Relaxed surfaces of K3DySc2O6 (P63/mcm)

Miller indices refer to the conventional cell with roughly a = 5.7 Å, c = 12.3 Å. A slab's termination, or an adsorbate's site, needn't be the most stable one. Unless it was free, the lattice is the bulk crystal's, which may come from another functional.

A (0001) slab (4 Dy, 12 K, 24 O and 8 Sc atoms), relaxed in r2SCAN:
48
Lattice="5.7045 0 0 0 9.8805 0 0 0 27.8645" pbc="T T F"
K 0.166 3.147 8.025
K 0.166 6.734 8.025
K 3.732 0 8.063
O 4.759 1.705 9.73
O 5.007 4.94 9.724
O 4.759 8.176 9.73
O 2.087 0 9.8
O 1.888 3.184 9.79
O 1.888 6.697 9.79
Dy 2.953 4.94 10.657
Dy 0.09 0 10.805
Sc 2.924 1.663 10.855
Sc 2.924 8.218 10.855
Sc 0.091 3.305 10.986
Sc 0.091 6.575 10.986
O 3.921 3.252 11.946
O 3.921 6.628 11.946
O 3.812 0 11.972
O 1.051 1.717 11.996
O 0.972 4.94 11.988
O 1.051 8.164 11.996
K 1.96 0 13.912
K 4.845 1.626 13.94
K 1.993 3.314 13.925
K 1.993 6.567 13.925
K 4.845 8.254 13.94
K 4.813 4.94 13.953
O 3.824 0 15.877
O 1.068 1.688 15.919
O 3.903 3.224 15.868
O 0.96 4.94 15.893
O 3.903 6.657 15.868
O 1.068 8.192 15.919
Sc 2.943 1.635 16.879
Sc 2.943 8.246 16.879
Sc 0.072 3.277 17.009
Sc 0.072 6.603 17.009
Dy 2.942 4.94 17.059
Dy 0.101 0 17.208
O 2.155 0 18.141
O 4.741 1.757 18.075
O 1.907 3.235 18.134
O 4.94 4.94 18.065
O 1.907 6.645 18.134
O 4.741 8.124 18.075
K 3.018 1.793 19.84
K 0.879 4.94 19.802
K 3.018 8.087 19.84

A (10-10) slab (6 Dy, 18 K, 36 O and 12 Sc atoms), relaxed in r2SCAN:
72
Lattice="5.7045 0 0 0 12.3045 0 0 0 28.8832" pbc="T T F"
K 2.875 3.076 6.842
K 2.829 9.228 6.842
O 1.632 1.075 7.806
O 1.632 5.078 7.806
O 4.072 7.227 7.806
O 4.072 11.23 7.806
Sc 0 0 8.185
Sc 0 6.152 8.185
Dy 2.852 0 9.393
K 0.859 3.076 9.43
Dy 2.852 6.152 9.393
K 4.846 9.228 9.43
O 4.811 1.119 9.553
O 4.811 5.034 9.553
O 0.894 7.271 9.553
O 0.894 11.186 9.553
K 3.768 3.076 11.072
K 1.936 9.228 11.072
Sc 0 0 11.237
O 1.861 1.088 11.206
O 1.861 5.064 11.206
Sc 0 6.152 11.237
O 3.843 7.24 11.206
O 3.843 11.217 11.206
O 4.72 1.116 12.726
O 4.72 5.036 12.726
O 0.985 7.268 12.726
O 0.985 11.189 12.726
Sc 2.852 0 12.769
K 0.965 3.076 12.76
Sc 2.852 6.152 12.769
K 4.739 9.228 12.76
Dy 0 0 14.442
O 1.983 1.106 14.442
K 3.788 3.076 14.442
O 1.983 5.046 14.442
Dy 0 6.152 14.442
O 3.721 7.258 14.442
K 1.916 9.228 14.442
O 3.721 11.198 14.442
Sc 2.852 0 16.114
K 0.965 3.076 16.123
Sc 2.852 6.152 16.114
K 4.739 9.228 16.123
O 4.72 1.116 16.157
O 4.72 5.036 16.157
O 0.985 7.268 16.157
O 0.985 11.189 16.157
Sc 0 0 17.646
Sc 0 6.152 17.646
O 1.861 1.088 17.677
O 1.861 5.064 17.677
O 3.843 7.24 17.677
O 3.843 11.217 17.677
K 3.768 3.076 17.811
K 1.936 9.228 17.811
O 4.811 1.119 19.33
O 4.811 5.034 19.33
O 0.894 7.271 19.33
O 0.894 11.186 19.33
Dy 2.852 0 19.49
K 0.859 3.076 19.454
Dy 2.852 6.152 19.49
K 4.846 9.228 19.454
Sc 0 0 20.698
Sc 0 6.152 20.698
O 1.632 1.075 21.078
O 1.632 5.078 21.078
O 4.072 7.227 21.078
O 4.072 11.23 21.078
K 2.875 3.076 22.042
K 2.829 9.228 22.042

A (11-20) slab (8 Dy, 24 K, 48 O and 16 Sc atoms), relaxed in r2SCAN with the first 48 atoms held:
96
Lattice="9.8805 0 0 0 12.3045 0 0 0 27.9463" pbc="T T F"
O 3.219 1.104 11.553
O 6.662 1.104 11.553
O 3.219 5.048 11.553
O 6.662 5.048 11.553
K 0 9.228 11.61
K 3.282 9.228 11.59
K 6.598 9.228 11.59
O 0 1.104 11.682
O 0 5.048 11.682
Sc 1.647 0 12.547
Dy 4.94 0 12.547
Sc 8.234 0 12.547
Sc 1.647 6.152 12.547
Dy 4.94 6.152 12.547
Sc 8.234 6.152 12.547
O 0 7.256 13.412
O 0 11.201 13.412
K 0 3.076 13.485
K 3.282 3.076 13.504
K 6.598 3.076 13.504
O 3.219 7.256 13.541
O 6.662 7.256 13.541
O 3.219 11.201 13.541
O 6.662 11.201 13.541
O 1.721 1.104 14.405
O 8.159 1.104 14.405
O 1.721 5.048 14.405
O 8.159 5.048 14.405
K 1.658 9.228 14.442
K 8.222 9.228 14.442
O 4.94 1.104 14.535
O 4.94 5.048 14.535
K 4.94 9.228 14.462
Dy 0 0 15.399
Sc 3.293 0 15.399
Sc 6.587 0 15.399
Dy 0 6.152 15.399
Sc 3.293 6.152 15.399
Sc 6.587 6.152 15.399
K 4.94 3.076 16.337
O 4.94 7.256 16.264
O 4.94 11.201 16.264
K 1.658 3.076 16.357
K 8.222 3.076 16.357
O 1.721 7.256 16.393
O 8.159 7.256 16.393
O 1.721 11.201 16.393
O 8.159 11.201 16.393
K 0 3.076 7.725
K 3.328 3.076 7.76
K 6.552 3.076 7.76
O 1.743 1.165 8.823
O 8.138 1.165 8.823
O 1.743 4.987 8.823
O 8.138 4.987 8.823
O 4.94 1.18 8.928
O 4.94 4.972 8.928
Dy 0 0.084 9.744
Dy 0 6.069 9.744
Sc 3.316 0.165 9.783
Sc 6.564 0.165 9.783
Sc 3.316 5.987 9.783
Sc 6.564 5.987 9.783
O 4.94 7.173 10.556
O 4.94 11.284 10.556
K 1.648 3.076 10.68
K 4.94 3.076 10.694
K 8.232 3.076 10.68
O 1.721 7.185 10.698
O 8.16 7.185 10.698
O 1.721 11.272 10.698
O 8.16 11.272 10.698
O 3.22 1.032 17.248
O 6.661 1.032 17.248
O 3.22 5.12 17.248
O 6.661 5.12 17.248
K 0 9.228 17.253
K 3.292 9.228 17.266
K 6.588 9.228 17.266
O 0 1.021 17.39
O 0 5.132 17.39
Dy 4.94 6.236 18.202
Sc 1.624 6.318 18.164
Sc 8.256 6.318 18.164
Sc 1.624 12.139 18.164
Sc 8.256 12.139 18.164
Dy 4.94 12.221 18.202
O 0 7.333 19.019
O 0 11.124 19.019
O 3.198 7.317 19.123
O 6.683 7.317 19.123
O 3.198 11.14 19.123
O 6.683 11.14 19.123
K 1.612 9.228 20.187
K 4.94 9.228 20.222
K 8.269 9.228 20.187

A (11-22) slab (8 Dy, 24 K, 48 O and 16 Sc atoms), relaxed in r2SCAN:
96
Lattice="9.8805 0 0 0 13.5625 0 0 0 26.0549" pbc="T T F"
O 1.778 4.913 7.959
O 8.102 4.913 7.959
K 4.94 2.269 8.056
O 4.94 4.769 8.105
K 1.649 2.313 8.32
K 8.232 2.313 8.32
O 3.178 0.136 8.8
O 6.703 0.136 8.8
O 0 0.124 8.95
Sc 3.313 5.258 9.131
Sc 6.567 5.258 9.131
Dy 0 5.361 9.088
Dy 4.94 12.428 9.231
Sc 1.62 12.49 9.341
Sc 8.26 12.49 9.341
K 1.659 8.947 9.412
K 8.221 8.947 9.412
K 4.94 8.885 9.496
O 0 10.987 9.506
O 3.222 10.938 9.61
O 6.658 10.938 9.61
O 3.196 3.698 10.423
O 6.684 3.698 10.423
O 4.94 6.269 10.386
O 0 3.713 10.467
O 1.694 6.196 10.496
O 8.186 6.196 10.496
K 0 1.286 11.312
K 3.292 1.255 11.293
K 6.589 1.255 11.293
O 4.94 12.542 11.385
O 1.715 12.6 11.359
O 8.165 12.6 11.359
Sc 1.645 4.397 11.734
Dy 4.94 4.383 11.731
Sc 8.235 4.397 11.734
Sc 3.291 11.15 11.737
Sc 6.589 11.15 11.737
Dy 0 11.146 11.776
O 4.94 9.812 12.021
K 0 7.52 12.128
K 3.276 7.532 12.098
K 6.604 7.532 12.098
O 1.723 9.75 12.154
O 8.157 9.75 12.154
O 1.718 2.598 12.974
O 8.163 2.598 12.974
O 0 5.008 12.974
O 4.94 2.556 13.081
O 3.223 4.966 13.081
O 6.658 4.966 13.081
K 4.94 0.044 13.927
O 3.217 11.377 13.901
O 6.663 11.377 13.901
K 1.664 0.032 13.957
K 8.217 0.032 13.957
O 0 11.314 14.034
Dy 0 3.181 14.324
Sc 3.295 3.167 14.32
Sc 6.585 3.167 14.32
Sc 1.649 9.977 14.318
Dy 4.94 9.98 14.279
Sc 8.231 9.977 14.318
K 4.94 6.278 14.743
O 3.225 8.526 14.696
O 6.655 8.526 14.696
O 0 8.585 14.67
K 1.649 6.309 14.761
K 8.232 6.309 14.761
O 3.246 1.369 15.559
O 6.635 1.369 15.559
O 1.744 3.867 15.632
O 4.94 3.851 15.588
O 8.136 3.867 15.632
O 0 1.295 15.669
O 1.718 10.188 16.445
O 8.163 10.188 16.445
O 4.94 10.14 16.549
K 0 12.242 16.559
K 3.281 12.18 16.643
K 6.6 12.18 16.643
Sc 3.32 8.637 16.713
Sc 6.561 8.637 16.713
Dy 0 8.698 16.824
Sc 1.627 2.306 16.923
Sc 8.253 2.306 16.923
Dy 4.94 2.203 16.967
O 4.94 7.44 17.105
O 1.763 7.428 17.254
O 8.118 7.428 17.254
K 3.291 5.251 17.735
K 6.589 5.251 17.735
O 0 2.796 17.949
K 0 5.295 17.999
O 3.162 2.651 18.096
O 6.719 2.651 18.096

A (0001) slab (8 Dy, 24 K, 48 O and 16 Sc atoms), relaxed in r2SCAN with the first 54 atoms held:
96
Lattice="5.7045 0 0 0 9.8805 0 0 0 40.169" pbc="T T F"
K 1.915 0 13.932
K 4.747 1.658 13.932
K 1.895 3.282 13.932
K 4.767 4.94 13.932
K 1.895 6.598 13.932
K 4.747 8.222 13.932
O 3.717 0 15.905
O 0.994 1.721 15.905
O 3.846 3.219 15.905
O 0.865 4.94 15.905
O 3.846 6.662 15.905
O 0.994 8.159 15.905
Dy 0 0 17.008
Sc 2.852 1.647 17.008
Sc 0 3.293 17.008
Dy 2.852 4.94 17.008
Sc 0 6.587 17.008
Sc 2.852 8.234 17.008
O 1.988 0 18.112
O 4.711 1.721 18.112
O 1.858 3.219 18.112
O 4.84 4.94 18.112
O 1.858 6.662 18.112
O 4.711 8.159 18.112
K 3.79 0 20.085
K 0.957 1.658 20.085
K 3.81 3.282 20.085
K 0.937 4.94 20.085
K 3.81 6.598 20.085
K 0.957 8.222 20.085
O 1.988 0 22.057
O 4.711 1.721 22.057
O 1.858 3.219 22.057
O 4.84 4.94 22.057
O 1.858 6.662 22.057
O 4.711 8.159 22.057
Dy 0 0 23.161
Sc 2.852 1.647 23.161
Sc 0 3.293 23.161
Dy 2.852 4.94 23.161
Sc 0 6.587 23.161
Sc 2.852 8.234 23.161
O 3.717 0 24.264
O 0.994 1.721 24.264
O 3.846 3.219 24.264
O 0.865 4.94 24.264
O 3.846 6.662 24.264
O 0.994 8.159 24.264
K 1.915 0 26.237
K 4.747 1.658 26.237
K 1.895 3.282 26.237
K 4.767 4.94 26.237
K 1.895 6.598 26.237
K 4.747 8.222 26.237
K 0.089 3.145 8.022
K 0.089 6.735 8.022
K 3.66 0 8.063
O 4.684 1.704 9.731
O 4.93 4.94 9.721
O 4.684 8.176 9.731
O 2.012 0 9.801
O 1.812 3.183 9.788
O 1.812 6.697 9.788
Dy 2.876 4.94 10.66
Dy 0.015 0 10.813
Sc 2.848 1.662 10.852
Sc 2.848 8.218 10.852
Sc 0.015 3.305 10.979
Sc 0.015 6.576 10.979
O 3.845 3.253 11.945
O 3.845 6.628 11.945
O 3.736 0 11.972
O 0.974 1.718 11.995
O 0.895 4.94 11.986
O 0.974 8.163 11.995
O 3.748 0 28.183
O 0.993 1.687 28.224
O 3.826 3.222 28.174
O 0.884 4.94 28.197
O 3.826 6.658 28.174
O 0.993 8.193 28.224
Sc 2.868 1.636 29.19
Sc 2.868 8.245 29.19
Sc 5.7 3.278 29.317
Sc 5.7 6.602 29.317
Dy 2.867 4.94 29.356
Dy 0.024 0 29.509
O 2.077 0 30.448
O 4.665 1.757 30.381
O 1.832 3.236 30.439
O 4.864 4.94 30.369
O 1.832 6.644 30.439
O 4.665 8.124 30.381
K 2.941 1.795 32.147
K 0.807 4.94 32.106
K 2.941 8.086 32.147
